Relaxed surfaces of ScInCu4 (F-43m)

Miller indices refer to the conventional cell with roughly a = 7.0 Å. A slab's termination, or an adsorbate's site, needn't be the most stable one. Unless it was free, the lattice is the bulk crystal's, which may come from another functional.

A (111) slab (8 Cu, 2 In and 2 Sc atoms), relaxed in RPBE with the first 6 atoms held:
12
Lattice="5.0737 0 0 -2.5368 4.394 0 0 0 21.6307" pbc="T T F"
Cu -1.266 2.198 10.038
Cu 1.266 2.198 10.038
Cu 0 4.391 10.038
In 0 0 11.593
Cu 2.537 1.465 12.114
Sc 0 2.929 12.628
In 2.537 1.465 7.468
Cu 0 2.929 7.899
Sc 0 0 8.441
Cu 1.26 0.728 14.131
Cu 3.813 0.728 14.131
Cu 2.537 2.939 14.131

A (111) slab (8 Cu, 2 In and 2 Sc atoms), relaxed in RPBE with the first 6 atoms held:
12
Lattice="5.0737 0 0 -2.5368 4.394 0 0 0 21.6307" pbc="T T F"
In 2.537 1.465 6.218
Cu 0 2.929 6.649
Sc 0 0 7.191
Cu -1.266 2.198 8.788
Cu 1.266 2.198 8.788
Cu 0 4.391 8.788
In 0 0 10.309
Cu 2.537 1.465 10.858
Sc 0 2.929 11.468
Cu 1.261 0.728 12.897
Cu 3.812 0.728 12.897
Cu 2.537 2.937 12.897

A (111) slab with H added as an adsorbate (8 Cu, 1 H, 2 In and 2 Sc atoms), relaxed in RPBE with the first 6 atoms held:
13
Lattice="5.0737 0 0 -2.5368 4.394 0 0 0 21.6307" pbc="T T F"
In 2.537 1.465 6.218
Cu 0 2.929 6.649
Sc 0 0 7.191
Cu -1.266 2.198 8.788
Cu 1.266 2.198 8.788
Cu 0 4.391 8.788
In -2.525 4.387 10.289
Cu 2.526 1.471 10.836
Sc 0.034 2.909 11.519
Cu 1.308 0.691 12.887
Cu 3.832 0.717 12.866
Cu 2.592 2.916 12.887
H -0.924 3.463 13.392

A (111) slab with H added as an adsorbate (8 Cu, 1 H, 2 In and 2 Sc atoms), relaxed in RPBE with the first 6 atoms held:
13
Lattice="5.0737 0 0 -2.5368 4.394 0 0 0 21.6307" pbc="T T F"
In 2.537 1.465 6.218
Cu 0 2.929 6.649
Sc 0 0 7.191
Cu -1.266 2.198 8.788
Cu 1.266 2.198 8.788
Cu 0 4.391 8.788
In 0 0 10.284
Cu 2.537 1.465 10.936
Sc 0 2.929 11.401
Cu 1.26 0.727 12.959
Cu 3.814 0.727 12.959
Cu 2.537 2.939 12.959
H 0 0 13.932

A (111) slab with H added as an adsorbate (8 Cu, 1 H, 2 In and 2 Sc atoms), relaxed in RPBE with the first 6 atoms held:
13
Lattice="5.0737 0 0 -2.5368 4.394 0 0 0 21.6307" pbc="T T F"
In 2.537 1.465 6.218
Cu 0 2.929 6.649
Sc 0 0 7.191
Cu -1.266 2.198 8.788
Cu 1.266 2.198 8.788
Cu 0 4.391 8.788
In 0 0 10.298
Cu 2.537 1.465 10.848
Sc 0 2.929 11.469
Cu 1.262 0.729 12.888
Cu 3.812 0.729 12.888
Cu 2.537 2.937 12.888
H 0 2.929 13.457

A (111) slab with CH3 added as an adsorbate (1 C, 8 Cu, 3 H, 2 In and 2 Sc atoms), relaxed in RPBE with the first 6 atoms held:
16
Lattice="5.0737 0 0 -2.5368 4.394 0 0 0 21.6307" pbc="T T F"
In 2.537 1.465 6.218
Cu 0 2.929 6.649
Sc 0 0 7.191
Cu -1.266 2.198 8.788
Cu 1.266 2.198 8.788
Cu 0 4.391 8.788
In -2.491 4.368 10.272
Cu 2.48 1.497 10.907
Sc 0.058 2.896 11.385
Cu 3.938 0.656 12.699
Cu 1.398 0.601 12.994
Cu 2.716 2.883 12.994
C -1.532 3.814 14.77
H -0.631 3.294 15.11
H 1 0.434 15.21
H 2.661 3.311 15.21

A (111) slab with CH3 added as an adsorbate (1 C, 8 Cu, 3 H, 2 In and 2 Sc atoms), relaxed in RPBE with the first 6 atoms held:
16
Lattice="5.0737 0 0 -2.5368 4.394 0 0 0 21.6307" pbc="T T F"
In 2.537 1.465 6.218
Cu 0 2.929 6.649
Sc 0 0 7.191
Cu -1.266 2.198 8.788
Cu 1.266 2.198 8.788
Cu 0 4.391 8.788
In -2.536 4.393 10.275
Cu 2.537 1.465 10.933
Sc 0.001 2.928 11.361
Cu 1.243 0.714 12.913
Cu 3.833 0.714 12.911
Cu 2.538 2.958 12.915
C -2.532 4.386 14.698
H 0.887 0.5 15.123
H 4.197 0.504 15.121
H 2.539 3.368 15.125

A (111) slab with CH3 added as an adsorbate (1 C, 8 Cu, 3 H, 2 In and 2 Sc atoms), relaxed in RPBE with the first 6 atoms held:
16
Lattice="5.0737 0 0 -2.5368 4.394 0 0 0 21.6307" pbc="T T F"
Cu 1.26 0.728 6.25
Cu 3.813 0.728 6.25
Cu 2.537 2.939 6.25
Sc 0 2.929 7.752
Cu 2.537 1.465 8.267
In 0 0 8.788
Cu -1.243 2.211 10.335
Cu 1.243 2.211 10.335
Cu 0 4.365 10.335
Sc 0 0 11.9
In 2.537 1.465 12.695
Cu 0 2.929 12.657
C 0 2.929 14.71
H 0.001 1.898 15.083
H -0.894 3.444 15.083
H 0.893 3.446 15.083
